Relaxed structures from a DFT study of interstitial N at the 30° Shockley partial in Si (Fd-3m)

They can include metastable forms and reference structures, such as a clean host or a free molecule. Learned potentials proposed many of the starting structures, and made any amorphous part.

The defect in the dipole's cell (NSi576, charge -3), relaxed in r2SCAN:
577
Lattice="20.5541 -18.8822 0.9265 19.5229 18.8822 -0.7957 0 0 15.3992" pbc="T T T"
Si 11.984 9.056 -0.354
Si 27.564 9.819 -0.258
Si 14.206 9.894 -0.261
Si 14.21 12.296 -0.28
Si 16.488 5.895 -0.176
Si 25.378 6.666 -0.178
Si 18.695 9.03 -0.155
Si 25.358 9.015 -0.184
Si 16.543 3.538 -0.101
Si 23.221 3.527 -0.083
Si 23.166 5.88 -0.135
Si 18.715 6.673 -0.14
Si 20.921 9.807 -0.142
Si 20.932 12.164 -0.11
Si 23.154 12.947 -0.129
Si 16.486 12.977 -0.132
Si 23.193 15.303 -0.058
Si 16.598 15.328 -0.005
Si 18.83 16.115 0.007
Si 12.383 -0.414 0.147
Si 14.554 0.391 0.07
Si 21.117 0.385 0.051
Si 25.759 -2.751 0.225
Si 12.427 -2.781 0.277
Si 10.287 -6.036 0.447
Si 10.287 -3.727 0.447
Si 30.346 -3.425 0.404
Si 30.323 -5.815 0.474
Si 8.047 -6.731 0.564
Si 5.878 -2.777 0.68
Si 32.609 -2.673 0.897
Si 5.958 -0.396 0.859
Si 3.794 0.407 0.954
Si 39.574 -0.401 1.096
Si 37.393 0.417 1.164
Si 4.069 2.763 1.174
Si 6.338 3.529 1.249
Si 6.382 5.895 1.319
Si 32.837 -0.342 1.357
Si 33.114 3.636 1.484
Si 33.13 5.967 1.513
Si 8.629 6.655 1.507
Si 28.697 6.713 1.62
Si 28.685 9.052 1.642
Si 10.873 9.854 1.553
Si 9.193 -0.625 1.727
Si 10.951 2.696 1.672
Si 30.904 2.889 1.674
Si 13.173 3.525 1.748
Si 13.129 5.889 1.655
Si 26.5 5.891 1.737
Si 15.353 6.696 1.721
Si 15.334 9.068 1.68
Si 17.672 2.742 1.843
Si 24.344 2.742 1.841
Si 26.546 3.537 1.783
Si 19.833 5.882 1.793
Si 22.052 6.662 1.79
Si 22.03 9.016 1.779
Si 17.576 9.819 1.764
Si 24.248 9.796 1.75
Si 24.251 12.145 1.778
Si 17.591 12.177 1.795
Si 19.828 12.954 1.824
Si 28.837 -0.37 1.94
Si 24.475 0.388 1.926
Si 19.889 3.527 1.852
Si 19.904 15.31 1.918
Si 22.125 16.104 1.899
Si 15.598 -0.403 2.041
Si 22.269 -0.402 1.967
Si 11.253 0.37 2.045
Si 17.802 0.391 1.997
Si 17.977 -16.099 2.128
Si 20.202 -15.313 2.1
Si 20.177 -3.537 2.111
Si 15.726 -2.756 2.134
Si 22.394 -2.754 2.108
Si 20.247 -12.957 2.167
Si 15.824 -12.151 2.227
Si 22.476 -12.177 2.177
Si 15.823 -9.805 2.247
Si 22.491 -9.818 2.203
Si 18.04 -9.025 2.206
Si 24.723 -9.039 2.242
Si 18.017 -6.673 2.19
Si 24.709 -6.677 2.215
Si 20.233 -5.891 2.174
Si 13.53 -3.556 2.203
Si 26.901 -3.522 2.192
Si 13.572 -5.909 2.256
Si 26.939 -5.884 2.28
Si 9.173 -2.885 2.339
Si 29.128 -2.7 2.263
Si 30.892 0.632 2.293
Si 29.199 -9.845 2.384
Si 11.384 -9.066 2.364
Si 11.375 -6.728 2.384
Si 31.444 -6.645 2.432
Si 6.941 -5.96 2.508
Si 33.692 -5.883 2.626
Si 6.964 -3.621 2.556
Si 7.261 0.361 2.708
Si 33.75 -3.524 2.758
Si 36.02 -2.76 2.835
Si 2.729 -0.409 2.877
Si 0.542 0.4 2.939
Si 36.293 -0.406 3.067
Si 34.127 0.393 3.201
Si 7.482 2.703 3.157
Si 34.2 2.774 3.351
Si 9.752 3.434 3.531
Si 9.752 5.825 3.463
Si 32.022 6.726 3.454
Si 11.985 9.032 3.504
Si 29.788 3.72 3.565
Si 29.782 6.028 3.561
Si 11.985 6.653 3.558
Si 14.225 9.812 3.614
Si 27.578 9.805 3.595
Si 14.247 12.177 3.629
Si 14.312 2.735 3.713
Si 27.648 2.769 3.714
Si 16.536 3.531 3.743
Si 16.483 5.889 3.662
Si 23.174 5.88 3.713
Si 18.71 6.668 3.708
Si 25.387 6.669 3.67
Si 18.694 9.025 3.692
Si 25.363 9.019 3.666
Si 20.921 9.805 3.706
Si 20.937 12.162 3.738
Si 23.162 12.946 3.719
Si 16.486 12.957 3.728
Si 27.693 0.402 3.835
Si 21.018 2.742 3.787
Si 23.228 3.526 3.764
Si 16.548 15.317 3.83
Si 23.221 15.303 3.794
Si 18.79 16.105 3.849
Si 18.952 -0.395 3.914
Si 25.52 -0.398 3.9
Si 14.445 0.387 3.949
Si 21.157 0.39 3.89
Si 21.284 -16.114 4.017
Si 23.525 -15.323 4.035
Si 19.051 -2.749 4.024
Si 16.885 -15.307 4.075
Si 16.918 -12.953 4.134
Si 23.581 -12.964 4.105
Si 19.139 -12.172 4.102
Si 19.147 -9.816 4.127
Si 21.371 -9.035 4.125
Si 21.35 -6.679 4.106
Si 16.903 -5.893 4.116
Si 23.574 -5.899 4.125
Si 16.846 -3.541 4.057
Si 23.52 -3.543 4.053
Si 12.421 -2.777 4.134
Si 25.74 -2.746 4.081
Si 12.233 -0.431 4.053
Si 25.823 -12.189 4.163
Si 25.845 -9.822 4.179
Si 14.712 -9.029 4.182
Si 14.693 -6.681 4.17
Si 28.086 -6.658 4.23
Si 12.505 -9.828 4.266
Si 28.083 -9.037 4.284
Si 10.245 -5.917 4.306
Si 30.324 -5.836 4.322
Si 10.229 -3.555 4.313
Si 30.335 -3.448 4.254
Si 8.045 -6.73 4.417
Si 5.924 -2.798 4.527
Si 32.617 -2.721 4.643
Si 6.139 -0.436 4.649
Si 30.932 0.612 4.743
Si 3.932 0.386 4.762
Si 39.493 -0.408 4.975
Si 4.088 2.751 5.015
Si 32.982 -0.402 5.087
Si 37.299 0.394 5.054
Si 6.351 3.515 5.084
Si 6.387 5.883 5.161
Si 33.131 3.61 5.297
Si 30.927 2.864 5.398
Si 33.137 5.947 5.352
Si 8.631 6.645 5.351
Si 10.867 9.839 5.403
Si 10.922 2.675 5.539
Si 13.12 5.866 5.51
Si 28.693 6.717 5.525
Si 15.352 9.005 5.543
Si 28.684 9.054 5.519
Si 13.156 3.5 5.603
Si 26.536 3.543 5.64
Si 19.833 5.884 5.642
Si 26.494 5.896 5.596
Si 15.357 6.65 5.577
Si 22.052 6.661 5.637
Si 22.028 9.014 5.629
Si 17.58 9.803 5.615
Si 24.246 9.792 5.601
Si 24.245 12.141 5.633
Si 17.601 12.164 5.648
Si 28.972 -0.358 5.692
Si 24.336 2.744 5.7
Si 17.673 2.75 5.691
Si 19.891 3.529 5.701
Si 19.833 12.949 5.672
Si 22.12 16.102 5.735
Si 15.63 -0.402 5.847
Si 22.243 -0.402 5.845
Si 17.824 0.397 5.819
Si 24.441 0.391 5.824
Si 19.89 15.307 5.754
Si 17.954 -16.118 5.982
Si 20.183 -15.322 5.955
Si 20.236 -12.964 6.02
Si 22.466 -12.178 6.03
Si 18.012 -6.676 6.043
Si 20.227 -5.894 6.024
Si 20.162 -3.54 5.959
Si 26.901 -3.515 6.035
Si 15.734 -2.755 5.978
Si 22.373 -2.756 5.953
Si 11.098 0.346 5.994
Si 15.823 -12.156 6.073
Si 15.822 -9.809 6.097
Si 22.486 -9.819 6.053
Si 18.037 -9.028 6.057
Si 24.719 -9.039 6.093
Si 24.708 -6.676 6.063
Si 13.577 -5.91 6.1
Si 26.94 -5.882 6.126
Si 13.538 -3.558 6.052
Si 29.137 -2.695 6.102
Si 29.195 -9.857 6.232
Si 11.385 -9.068 6.195
Si 11.379 -6.731 6.189
Si 31.433 -6.663 6.285
Si 9.148 -2.875 6.319
Si 6.934 -5.966 6.365
Si 6.948 -3.628 6.439
Si 33.683 -5.915 6.469
Si 33.72 -3.551 6.539
Si 35.979 -2.768 6.681
Si 2.777 -0.41 6.671
Si 0.582 0.391 6.743
Si 7.097 0.388 6.663
Si 9.149 -0.622 6.973
Si 36.133 -0.403 6.954
Si 7.452 2.718 7.027
Si 33.919 0.397 7.128
Si 34.154 2.763 7.205
Si 9.742 5.824 7.317
Si 32.029 6.705 7.301
Si 9.736 3.439 7.388
Si 29.852 3.53 7.41
Si 29.829 5.893 7.405
Si 11.979 6.644 7.408
Si 11.981 9.018 7.351
Si 14.229 9.78 7.449
Si 27.564 9.817 7.449
Si 16.488 5.893 7.529
Si 25.376 6.666 7.526
Si 18.695 9.027 7.549
Si 25.357 9.015 7.518
Si 14.253 12.131 7.455
Si 27.85 0.414 7.644
Si 14.325 2.736 7.562
Si 21.01 2.74 7.64
Si 27.655 2.759 7.558
Si 16.544 3.536 7.601
Si 23.219 3.528 7.62
Si 23.164 5.88 7.567
Si 18.715 6.67 7.562
Si 20.921 9.805 7.559
Si 20.931 12.162 7.592
Si 16.482 12.947 7.57
Si 23.153 12.945 7.572
Si 23.192 15.301 7.645
Si 25.63 -0.398 7.722
Si 16.534 15.308 7.671
Si 18.784 16.1 7.69
Si 12.384 -0.414 7.848
Si 18.911 -0.398 7.774
Si 14.554 0.391 7.77
Si 21.116 0.386 7.752
Si 21.288 -16.122 7.858
Si 16.854 -15.326 7.925
Si 23.529 -15.331 7.874
Si 23.58 -12.972 7.948
Si 16.841 -3.541 7.912
Si 23.498 -3.543 7.888
Si 19.047 -2.752 7.879
Si 25.71 -2.752 7.907
Si 16.906 -12.968 7.984
Si 19.127 -12.18 7.952
Si 25.823 -12.202 8.006
Si 19.142 -9.823 7.976
Si 25.84 -9.834 8.026
Si 14.706 -9.036 8.032
Si 21.365 -9.04 7.975
Si 14.684 -6.687 8.023
Si 21.346 -6.683 7.953
Si 16.894 -5.895 7.968
Si 23.569 -5.901 7.971
Si 12.429 -2.78 7.979
Si 12.493 -9.828 8.115
Si 28.076 -9.049 8.131
Si 28.072 -6.67 8.077
Si 10.287 -6.035 8.15
Si 10.289 -3.727 8.15
Si 30.301 -3.456 8.102
Si 30.305 -5.846 8.17
Si 8.047 -6.732 8.267
Si 5.878 -2.779 8.382
Si 32.589 -2.755 8.432
Si 5.956 -0.398 8.559
Si 3.79 0.402 8.653
Si 39.537 -0.414 8.785
Si 37.341 0.383 8.847
Si 4.065 2.757 8.873
Si 6.334 3.522 8.948
Si 6.374 5.885 9.019
Si 32.832 -0.474 9.091
Si 33.114 3.575 9.179
Si 33.133 5.921 9.208
Si 8.623 6.64 9.205
Si 10.861 9.829 9.247
Si 28.702 6.702 9.327
Si 28.688 9.044 9.345
Si 9.193 -0.625 9.428
Si 10.95 2.694 9.374
Si 30.907 2.815 9.374
Si 13.128 5.884 9.363
Si 26.501 5.889 9.439
Si 15.356 6.681 9.44
Si 15.34 9.045 9.414
Si 17.671 2.745 9.548
Si 24.345 2.74 9.544
Si 13.172 3.521 9.452
Si 26.546 3.536 9.49
Si 19.832 5.882 9.496
Si 22.051 6.663 9.492
Si 22.029 9.016 9.482
Si 17.576 9.817 9.47
Si 24.247 9.796 9.452
Si 24.25 12.145 9.479
Si 17.591 12.177 9.503
Si 19.825 12.955 9.525
Si 28.84 -0.392 9.649
Si 24.473 0.386 9.631
Si 19.889 3.527 9.555
Si 19.879 15.312 9.606
Si 22.107 16.104 9.591
Si 15.598 -0.402 9.742
Si 22.267 -0.403 9.668
Si 11.253 0.369 9.746
Si 17.802 0.393 9.699
Si 17.955 -16.128 9.821
Si 20.182 -15.329 9.796
Si 20.174 -3.539 9.812
Si 15.729 -2.755 9.836
Si 22.39 -2.757 9.809
Si 20.235 -12.972 9.865
Si 15.816 -12.166 9.924
Si 22.464 -12.19 9.876
Si 15.82 -9.816 9.945
Si 22.478 -9.832 9.901
Si 24.708 -9.056 9.94
Si 18.036 -9.032 9.905
Si 18.015 -6.679 9.889
Si 24.688 -6.696 9.91
Si 20.231 -5.894 9.874
Si 13.532 -3.556 9.904
Si 26.822 -3.55 9.853
Si 29.019 -2.742 9.919
Si 13.572 -5.909 9.957
Si 26.911 -5.91 9.971
Si 9.173 -2.885 10.04
Si 30.926 0.551 10.024
Si 29.187 -9.865 10.082
Si 11.385 -9.069 10.065
Si 11.376 -6.73 10.085
Si 31.423 -6.682 10.126
Si 6.94 -5.96 10.209
Si 33.692 -5.976 10.281
Si 33.715 -3.65 10.288
Si 6.964 -3.62 10.257
Si 7.261 0.362 10.408
Si 35.96 -2.787 10.521
Si 2.715 -0.41 10.571
Si 0.522 0.392 10.626
Si 36.27 -0.433 10.77
Si 34.095 0.316 10.946
Si 7.482 2.704 10.857
Si 34.198 2.719 11.06
Si 32.026 6.707 11.145
Si 9.752 3.437 11.233
Si 9.752 5.828 11.165
Si 11.981 9.042 11.207
Si 29.81 3.678 11.269
Si 29.791 5.994 11.262
Si 11.984 6.661 11.261
Si 14.213 9.847 11.329
Si 27.579 9.804 11.294
Si 14.226 12.226 11.339
Si 14.312 2.736 11.417
Si 27.657 2.759 11.415
Si 16.482 5.892 11.381
Si 23.175 5.879 11.414
Si 18.71 6.67 11.413
Si 25.388 6.668 11.371
Si 18.694 9.028 11.397
Si 25.364 9.019 11.366
Si 20.92 9.808 11.408
Si 20.936 12.166 11.439
Si 23.161 12.949 11.419
Si 16.478 12.972 11.43
Si 27.699 0.392 11.537
Si 21.019 2.74 11.488
Si 16.536 3.532 11.453
Si 23.229 3.525 11.466
Si 16.523 15.333 11.527
Si 23.213 15.307 11.487
Si 18.772 16.11 11.542
Si 32.243 -2.504 11.622
Si 18.952 -0.398 11.614
Si 25.525 -0.406 11.6
Si 21.157 0.387 11.592
Si 21.272 -16.123 11.712
Si 23.514 -15.333 11.732
Si 19.056 -2.752 11.728
Si 14.445 0.388 11.651
Si 16.87 -15.323 11.769
Si 16.914 -12.966 11.83
Si 23.569 -12.977 11.803
Si 19.134 -12.179 11.8
Si 19.144 -9.822 11.826
Si 21.367 -9.04 11.824
Si 21.348 -6.683 11.806
Si 16.904 -5.896 11.816
Si 23.572 -5.904 11.826
Si 30.18 -3.553 11.84
Si 16.85 -3.543 11.759
Si 23.519 -3.547 11.756
Si 12.421 -2.776 11.835
Si 25.738 -2.756 11.781
Si 12.233 -0.43 11.754
Si 25.808 -12.208 11.862
Si 25.823 -9.849 11.878
Si 14.712 -9.034 11.88
Si 14.694 -6.685 11.869
Si 28.041 -6.713 11.919
Si 12.507 -9.842 11.96
Si 28.054 -9.074 11.98
Si 10.245 -5.917 12.005
Si 30.255 -5.9 12.002
Si 10.23 -3.555 12.012
Si 8.045 -6.73 12.116
Si 5.917 -2.795 12.223
Si 6.135 -0.433 12.346
Si 3.928 0.389 12.456
Si 30.998 0.532 12.465
Si 39.493 -0.405 12.676
Si 37.303 0.402 12.743
Si 4.088 2.754 12.713
Si 6.352 3.52 12.783
Si 6.39 5.889 12.86
Si 33.059 -0.43 12.951
Si 33.134 3.605 12.992
Si 33.139 5.944 13.049
Si 30.945 2.81 13.107
Si 8.636 6.66 13.051
Si 10.875 9.883 13.098
N 33.025 -2.173 13.176
Si 10.923 2.68 13.24
Si 13.119 5.876 13.214
Si 28.697 6.711 13.215
Si 28.687 9.05 13.214
Si 13.156 3.508 13.305
Si 26.541 3.538 13.337
Si 19.835 5.883 13.342
Si 26.497 5.892 13.295
Si 15.349 6.679 13.288
Si 22.053 6.662 13.337
Si 15.338 9.046 13.256
Si 22.029 9.015 13.328
Si 17.576 9.817 13.316
Si 24.247 9.794 13.3
Si 24.246 12.143 13.332
Si 17.597 12.177 13.346
Si 28.995 -0.374 13.38
Si 17.676 2.746 13.393
Si 24.341 2.74 13.4
Si 19.892 3.528 13.401
Si 19.831 12.956 13.372
Si 19.887 15.315 13.446
Si 22.119 16.107 13.43
Si 15.631 -0.403 13.547
Si 22.246 -0.405 13.546
Si 17.825 0.393 13.52
Si 24.445 0.385 13.522
Si 17.956 -16.11 13.675
Si 20.184 -15.318 13.652
Si 20.237 -12.961 13.718
Si 22.466 -12.177 13.729
Si 18.015 -6.676 13.743
Si 20.231 -5.894 13.726
Si 20.173 -3.54 13.664
Si 26.925 -3.519 13.736
Si 15.734 -2.756 13.677
Si 22.388 -2.758 13.663
Si 11.098 0.35 13.694
Si 15.825 -12.158 13.769
Si 15.823 -9.81 13.795
Si 22.486 -9.818 13.753
Si 18.039 -9.028 13.756
Si 24.718 -9.04 13.793
Si 24.71 -6.676 13.765
Si 13.578 -5.912 13.798
Si 26.943 -5.887 13.823
Si 13.538 -3.559 13.751
Si 29.17 -2.709 13.771
Si 29.202 -9.837 13.93
Si 11.386 -9.072 13.887
Si 11.38 -6.734 13.885
Si 31.43 -6.605 13.965
Si 9.145 -2.873 14.016
Si 6.933 -5.963 14.062
Si 33.634 -5.68 14.097
Si 6.945 -3.625 14.134
Si 33.763 -3.235 14.343
Si 36.062 -2.718 14.436
Si 2.782 -0.406 14.369
Si 0.592 0.4 14.439
Si 7.097 0.392 14.361
Si 9.149 -0.62 14.67
Si 36.194 -0.358 14.686
Si 7.454 2.724 14.727
Si 34.006 0.517 14.874
Si 34.181 2.853 14.926
Si 9.748 5.84 15.016
Si 32.028 6.715 14.993
Si 9.739 3.451 15.088
Si 29.855 3.539 15.09
Si 29.829 5.899 15.1
Si 11.984 6.671 15.107
Si 27.856 0.407 15.323
Si 14.326 2.737 15.26
Si 21.012 2.739 15.338
Si 27.663 2.755 15.254
Si 25.638 -0.4 15.419
Si 18.913 -0.401 15.473
Si 21.293 -16.113 15.555
Si 16.886 -15.292 15.629
Si 23.534 -15.324 15.573
Si 23.586 -12.965 15.647
Si 16.842 -3.541 15.611
Si 23.532 -3.537 15.601
Si 19.049 -2.753 15.579
Si 16.92 -12.942 15.684
Si 19.141 -12.165 15.653
Si 25.829 -12.193 15.707
Si 19.151 -9.811 15.677
Si 25.849 -9.823 15.726
Si 14.707 -9.036 15.73
Si 21.373 -9.031 15.676
Si 14.684 -6.686 15.721
Si 21.356 -6.675 15.656
Si 16.895 -5.894 15.667
Si 23.58 -5.895 15.675
Si 12.492 -9.821 15.811
Si 28.086 -9.031 15.832
Si 28.088 -6.651 15.779
